Hf2PdAg (P4/mmm)

Hf2PdAg was modelled from Sc2PdAg (P4/mmm; itself a constructed crystal) by replacing Sc by Lu, then replacing Lu by Hf.

Method
Structure relaxed by PBEsol in our DFT code. Relaxed separately: the hybrid HSE06 (our DFT code) and the machine-learned potential MACE-MPA-0.

Computing times, on virtual CPUs of a shared Intel Xeon server
Method | k-points | One run
PBEsol (our DFT code) | 11×11×6 | 41 s on 1 CPU
r2SCAN (VASP) | 11×11×6 | not given
OFR2 (VASP) | 11×11×6 | not given
HSE06 (our DFT code) | 9×9×5 | 66 s on 4 CPUs
MACE-MPA-0 | n/a | under 1 s on 1 CPU
PBEsol+DMFT (w2dynamics) | 14×14×8 | not given
One run is the wall time to compute the 4-atom cell from scratch, at fixed geometry with those k-points, plus any analysis of its bands, orbitals and charges, which differs between methods. DMFT's k-points and times are for primitive cells, which can have fewer atoms, and one run covers its bands and all the iterations of its loop.

The Fermi velocity is from interpolated bands, which at times puts it 10 to 20% too low. HSE06 tends to make a metal's bands too wide and its moments too large, so a GGA is often nearer to measurement. The density of states is a broadened average over interpolated bands, and can be 20% or more from the value at the Fermi level itself.

Properties
Property | PBEsol | HSE06 | MACE-MPA-0
Formation energy (eV/atom) | −0.280 | −0.264 | −0.281
Volume per atom (Å³) | 18.37 | 19.04 | 19.14
Bulk modulus (GPa) | n/a | n/a | 125
Density of states at E_F (states/eV per atom) | 1.02 | 0.83 | n/a
Highest phonon at Γ (cm⁻¹) | 135 | 137 | 116
Mean Fermi velocity (10⁵ m/s) | 3.4 | 4.1 | n/a

It has no band gap in PBEsol. It has none in HSE06 either. With 15×15×8 k-points in place of 11×11×6, PBEsol gives a mean Fermi velocity of 3.7 × 10⁵ m/s. Dynamical mean-field theory (PBEsol+DMFT in w2dynamics; U = 5.1 eV and J = 0.7 eV on Pd d) describes the paramagnet at 600 K. Such results depend on U and J. The paramagnet is a Fermi liquid. It has a mass enhancement of 1.0 and no large unscreened d moment.

Stability
At 0 K, PBEsol finds no imaginary vibration at the zone centre, though local-orbital rev-vdW-DF2 in the program CP2K finds almost no stiffness against one strain.

Structure
data_Hf2PdAg
_symmetry_space_group_name_H-M 'P4/mmm'
_symmetry_Int_Tables_number 123
_cell_length_a 3.269
_cell_length_b 3.269
_cell_length_c 6.879
_cell_angle_alpha 90
_cell_angle_beta 90
_cell_angle_gamma 90
loop_
_atom_site_label
_atom_site_fract_x
_atom_site_fract_y
_atom_site_fract_z
Hf1 0 0 0.2381
Pd1 0.5 0.5 0
Ag1 0.5 0.5 0.5